Relaxed structures: Mn2CoAl2B2

In Mn2CoAl2B2, one Co atom in 5 was replaced by Fe, Ni or Cu. All runs used one cell of 35 atoms, in which the atoms and the lattice relaxed.

Mn2CoAl2B2 (Cmmm), spin-polarized, relaxed in PBEsol:
{"group": "Cmmm", "cell": {"a": 2.85, "b": 16.659, "c": 2.815}, "sites": [["Al", "4j", 0, 0.417, 0.5], ["B", "4j", 0, 0.2799, 0.5], ["Co", "2a", 0, 0, 0], ["Mn", "4i", 0, 0.1817, 0]]}

Fe substituting for Co in Mn2CoAl2B2 (Cmmm), 1 in 5, spin-polarized, relaxed in PBEsol:
{"group": "C2/m", "cell": {"a": 6.315, "b": 16.604, "c": 6.366, "beta": 90.61}, "sites": [["Al", "4h", 0, 0.417, 0.5], ["Al", "8j", 0.0997, 0.0826, 0.299], ["Al", "8j", 0.201, 0.4173, 0.0995], ["B", "4h", 0, 0.2798, 0.5], ["B", "8j", 0.1001, 0.22, 0.2999], ["B", "8j", 0.2003, 0.2798, 0.1001], ["Co", "4i", 0.0991, 0.5, 0.7991], ["Co", "4i", 0.2006, 0, 0.5994], ["Fe", "2a", 0, 0, 0], ["Mn", "4g", 0, 0.181, 0], ["Mn", "8j", 0.0994, 0.3184, 0.8002], ["Mn", "8j", 0.2001, 0.1815, 0.5993]]}

Fe substituting for Co in Mn2CoAl2B2 (Cmmm), 1 in 5, spin-polarized, relaxed in r2SCAN (doubtful):
{"group": "C2/m", "cell": {"a": 6.337, "b": 16.677, "c": 6.369, "beta": 90.39}, "sites": [["Al", "4h", 0, 0.417, 0.5], ["Al", "8j", 0.1005, 0.0826, 0.2986], ["Al", "8j", 0.1997, 0.4172, 0.0989], ["B", "4h", 0, 0.2797, 0.5], ["B", "8j", 0.0995, 0.2197, 0.2996], ["B", "8j", 0.2006, 0.2801, 0.1004], ["Co", "4i", 0.0992, 0.5, 0.7989], ["Co", "4i", 0.2003, 0, 0.5997], ["Fe", "2a", 0, 0, 0], ["Mn", "4g", 0, 0.1807, 0], ["Mn", "8j", 0.0996, 0.3169, 0.7994], ["Mn", "8j", 0.2004, 0.1812, 0.5987]]}

Ni substituting for Co in Mn2CoAl2B2 (Cmmm), 1 in 5, spin-polarized, relaxed in PBEsol:
{"group": "C2/m", "cell": {"a": 6.304, "b": 16.753, "c": 6.351, "beta": 90.56}, "sites": [["Al", "4h", 0, 0.4171, 0.5], ["Al", "8j", 0.1003, 0.0836, 0.301], ["Al", "8j", 0.1992, 0.4164, 0.1008], ["B", "4h", 0, 0.2801, 0.5], ["B", "8j", 0.0999, 0.2204, 0.3002], ["B", "8j", 0.1999, 0.2799, 0.0999], ["Co", "4i", 0.1, 0.5, 0.8011], ["Co", "4i", 0.1995, 0, 0.5994], ["Mn", "4g", 0, 0.1835, 0], ["Mn", "8j", 0.1006, 0.3185, 0.7996], ["Mn", "8j", 0.1997, 0.1819, 0.6008], ["Ni", "2a", 0, 0, 0]]}

Ni substituting for Co in Mn2CoAl2B2 (Cmmm), 1 in 5, spin-polarized, relaxed in r2SCAN (doubtful):
{"group": "C2/m", "cell": {"a": 6.337, "b": 16.76, "c": 6.366, "beta": 90.36}, "sites": [["Al", "4h", 0, 0.4173, 0.5], ["Al", "8j", 0.1007, 0.0835, 0.3026], ["Al", "8j", 0.1977, 0.4166, 0.1011], ["B", "4h", 0, 0.2802, 0.5], ["B", "8j", 0.1, 0.2201, 0.3002], ["B", "8j", 0.1994, 0.28, 0.0997], ["Co", "4i", 0.1019, 0.5, 0.8009], ["Co", "4i", 0.1991, 0, 0.6018], ["Mn", "4g", 0, 0.1826, 0], ["Mn", "8j", 0.1006, 0.318, 0.7997], ["Mn", "8j", 0.2002, 0.1826, 0.6002], ["Ni", "2a", 0, 0, 0]]}

Cu substituting for Co in Mn2CoAl2B2 (Cmmm), 1 in 5, spin-polarized, relaxed in PBEsol:
{"group": "C2/m", "cell": {"a": 6.316, "b": 16.73, "c": 6.368, "beta": 90.64}, "sites": [["Al", "4h", 0, 0.4174, 0.5], ["Al", "8j", 0.101, 0.084, 0.3028], ["Al", "8j", 0.1972, 0.4162, 0.1022], ["B", "4h", 0, 0.2801, 0.5], ["B", "8j", 0.0998, 0.2207, 0.3002], ["B", "8j", 0.2, 0.2798, 0.0999], ["Co", "4i", 0.0995, 0.5, 0.8013], ["Co", "4i", 0.1998, 0, 0.5973], ["Cu", "2a", 0, 0, 0], ["Mn", "4g", 0, 0.1842, 0], ["Mn", "8j", 0.1012, 0.3189, 0.7991], ["Mn", "8j", 0.1994, 0.1817, 0.6014]]}

Cu substituting for Co in Mn2CoAl2B2 (Cmmm), 1 in 5, spin-polarized, relaxed in r2SCAN (doubtful):
{"group": "C2/m", "cell": {"a": 6.341, "b": 16.903, "c": 6.365, "beta": 90.32}, "sites": [["Al", "4h", 0, 0.4173, 0.5], ["Al", "8j", 0.102, 0.0847, 0.3055], ["Al", "8j", 0.1948, 0.4155, 0.1024], ["B", "4h", 0, 0.2804, 0.5], ["B", "8j", 0.1003, 0.2207, 0.3006], ["B", "8j", 0.2004, 0.2798, 0.1002], ["Co", "4i", 0.1034, 0.5, 0.8015], ["Co", "4i", 0.1985, 0, 0.6025], ["Cu", "2a", 0, 0, 0], ["Mn", "4g", 0, 0.1847, 0], ["Mn", "8j", 0.1003, 0.3175, 0.8008], ["Mn", "8j", 0.1994, 0.1827, 0.6014]]}
